Relaxed surfaces of NaPt2Fe4 (P42/mnm)

Miller indices refer to the conventional cell with roughly a = 7.4 Å, c = 4.2 Å. A slab's termination, or an adsorbate's site, needn't be the most stable one. Unless it was free, the lattice is the bulk crystal's, which may come from another functional.

A (110) slab (24 Fe, 6 Na and 12 Pt atoms, net moment 78.7 μB), relaxed in r2SCAN with the first 14 atoms held:
42
Lattice="4.1788 0 0 0 10.2662 0 0 0 28.831" pbc="T T F"
Fe 0 2.322 12.543
Fe 0 7.944 12.543
Pt 0 0 13.442
Fe 2.089 3.745 13.477
Fe 2.089 6.521 13.477
Fe 2.089 1.388 13.966
Pt 0 5.133 14.001
Fe 2.089 8.878 13.966
Fe 0 2.811 14.9
Fe 0 7.455 14.9
Na 0 0 16.288
Pt 2.089 2.287 16.288
Na 2.089 5.133 16.288
Pt 2.089 7.979 16.288
Fe 0 2.687 7.576
Fe 0 7.579 7.576
Pt 0 5.133 8.13
Pt 0 0 8.446
Fe 2.089 1.457 8.502
Fe 2.089 8.809 8.502
Fe 2.089 3.828 8.859
Fe 2.089 6.438 8.859
Fe 0 2.198 9.839
Fe 0 8.069 9.839
Pt 2.089 2.833 11.14
Na 0 5.133 11.086
Pt 2.089 7.434 11.14
Na 2.089 0 11.171
Fe 0 2.8 17.657
Fe 0 7.466 17.657
Fe 2.089 1.332 18.58
Pt 0 5.133 18.625
Fe 2.089 8.934 18.58
Fe 2.089 3.741 18.971
Fe 2.089 6.525 18.971
Pt 0 0 19.221
Fe 0 2.353 20.02
Fe 0 7.913 20.02
Pt 2.089 2.891 21.251
Pt 2.089 7.375 21.251
Na 2.089 0 21.48
Na 0 5.133 21.611

A (100) slab (32 Fe, 8 Na and 16 Pt atoms, net moment 104 μB), relaxed in r2SCAN:
56
Lattice="7.2593 0 0 0 8.3577 0 0 0 29.3386" pbc="T T F"
Na 3.792 0 7.352
Fe 0.703 2.101 8.329
Fe 0.703 6.257 8.329
Fe 6.569 4.179 8.487
Fe 6.662 0 8.556
Pt 5.433 2.067 9.119
Pt 5.433 6.291 9.119
Pt 1.712 4.179 9.35
Pt 1.748 0 9.362
Fe 3.035 2.098 9.88
Fe 3.035 6.26 9.88
Fe 4.567 4.179 10.316
Fe 4.584 0 10.359
Na 0.068 2.11 11.16
Na 0.068 6.248 11.16
Fe 2.625 0 11.712
Fe 2.612 4.179 11.688
Fe 4.313 2.091 11.979
Fe 4.313 6.267 11.979
Pt 5.639 4.179 12.636
Pt 5.645 0 12.663
Pt 2.083 2.094 13.079
Pt 2.083 6.264 13.079
Fe 0.676 0 13.668
Fe 0.661 4.179 13.679
Fe 6.236 2.093 14.015
Fe 6.236 6.265 14.015
Na 3.628 0 14.677
Na 3.632 4.179 14.661
Fe 1.023 2.086 15.323
Fe 1.023 6.272 15.323
Fe 6.598 0 15.66
Fe 6.584 4.179 15.671
Pt 5.176 2.085 16.259
Pt 5.176 6.273 16.259
Pt 1.62 0 16.703
Pt 1.614 4.179 16.675
Fe 2.947 2.088 17.359
Fe 2.947 6.27 17.359
Fe 4.634 4.179 17.627
Fe 4.647 0 17.651
Na 7.192 2.069 18.178
Na 7.192 6.289 18.178
Fe 2.693 0 19.022
Fe 2.675 4.179 18.98
Fe 4.224 2.081 19.458
Fe 4.224 6.277 19.458
Pt 5.547 0 19.989
Pt 5.512 4.179 19.977
Pt 1.826 2.112 20.219
Pt 1.826 6.246 20.219
Fe 0.598 4.179 20.783
Fe 0.69 0 20.851
Fe 6.556 2.078 21.009
Fe 6.556 6.28 21.009
Na 3.467 4.179 21.987

A (210) slab (32 Fe, 8 Na and 16 Pt atoms, net moment 103.9 μB), relaxed in r2SCAN with the first 22 atoms held:
56
Lattice="4.1788 0 0 0 16.2323 0 0 0 27.6652" pbc="T T F"
Pt 2.089 12.439 11.556
Pt 0 3.97 11.733
Fe 2.089 5.452 11.675
Fe 0 1.483 11.852
Na 0 14.609 12.28
Fe 0 11.503 12.708
Pt 0 9.016 12.826
Fe 2.089 7.533 12.884
Pt 2.089 0.546 13.003
Fe 0 5.888 13.32
Fe 2.089 10.167 13.762
Na 2.089 3.246 13.903
Fe 2.089 12.558 14.044
Fe 0 0.605 14.486
Pt 2.089 5.947 14.803
Fe 2.089 15.192 14.922
Pt 0 13.709 14.98
Fe 0 11.222 15.098
Na 0 8.116 15.526
Fe 0 5.01 15.954
Fe 2.089 1.041 16.131
Pt 0 2.523 16.072
Na 2.089 16.066 7.348
Fe 2.089 9.201 7.922
Fe 0 13.274 8.057
Pt 0 10.559 8.26
Pt 2.089 2.548 8.465
Fe 2.089 11.897 8.726
Na 0 4.896 8.886
Fe 0 8.118 8.863
Pt 0 15.406 9.375
Fe 0 1.665 9.452
Pt 2.089 7.127 9.74
Fe 2.089 14.062 9.694
Fe 0 12.348 10.15
Fe 2.089 0.357 10.488
Na 2.089 9.747 10.765
Fe 2.089 2.753 10.9
Fe 0 7.084 11.243
Pt 2.089 10.297 16.221
Fe 0 15.644 16.568
Fe 2.089 3.684 16.973
Na 2.089 12.984 17.04
Fe 2.089 6.108 17.324
Fe 0 10.362 17.646
Fe 2.089 8.65 18.07
Pt 2.089 15.606 18.07
Fe 0 4.87 18.324
Pt 0 7.345 18.376
Na 0 1.666 18.939
Fe 0 14.613 18.947
Fe 2.089 10.822 19.063
Pt 2.089 4.179 19.37
Pt 0 12.163 19.529
Fe 0 9.435 19.744
Fe 2.089 13.521 19.879

A (310) slab (40 Fe, 10 Na and 20 Pt atoms, net moment 130.5 μB), relaxed in r2SCAN:
70
Lattice="4.1788 0 0 0 22.9559 0 0 0 26.0479" pbc="T T F"
Pt 2.089 18.327 7.479
Fe 2.089 13.702 7.926
Fe 2.089 2.229 8.028
Na 0 20.712 8.24
Na 2.089 9.006 8.255
Fe 0 12.376 8.252
Pt 0 14.97 8.311
Fe 0 17.472 8.409
Pt 0 3.468 8.626
Fe 0 0.968 8.723
Fe 0 6.1 8.835
Fe 2.089 16.103 9.241
Fe 2.089 4.696 9.361
Pt 2.089 22.859 9.446
Pt 2.089 11.687 9.49
Fe 2.089 18.431 9.915
Pt 0 8.099 10.284
Fe 0 10.603 10.392
Fe 2.089 6.715 10.586
Fe 0 16.942 10.746
Fe 0 4.916 10.818
Na 0 13.8 10.789
Pt 0 19.447 10.947
Fe 0 22.555 10.944
Na 2.089 2.292 10.956
Fe 2.089 20.915 11.04
Fe 2.089 9.276 11.294
Pt 2.089 15.852 11.737
Fe 2.089 11.56 12.015
Pt 2.089 4.809 12.255
Fe 2.089 22.734 12.644
Pt 0 1.265 12.819
Fe 0 10.068 12.767
Fe 0 21.057 12.825
Na 0 6.887 13.024
Na 2.089 18.365 13.024
Pt 0 12.508 13.228
Fe 0 15.672 13.223
Fe 0 3.705 13.281
Fe 2.089 13.996 13.404
Pt 2.089 8.965 13.793
Fe 2.089 2.213 14.032
Pt 2.089 20.877 14.311
Fe 2.089 4.497 14.753
Fe 2.089 15.814 15.008
Na 2.089 11.481 15.092
Fe 0 14.174 15.104
Pt 0 17.282 15.101
Fe 0 8.857 15.229
Fe 0 19.788 15.302
Na 0 22.929 15.259
Fe 2.089 7.059 15.462
Fe 0 3.171 15.656
Pt 0 5.675 15.764
Fe 2.089 18.298 16.133
Pt 2.089 2.087 16.558
Pt 2.089 13.871 16.602
Fe 2.089 9.078 16.687
Fe 2.089 20.627 16.807
Fe 0 7.673 17.212
Fe 0 12.805 17.325
Pt 0 10.305 17.421
Fe 0 19.258 17.639
Pt 0 21.759 17.737
Fe 0 1.397 17.796
Na 2.089 4.767 17.793
Na 0 16.017 17.808
Fe 2.089 11.545 18.02
Fe 2.089 0.071 18.122
Pt 2.089 18.402 18.569
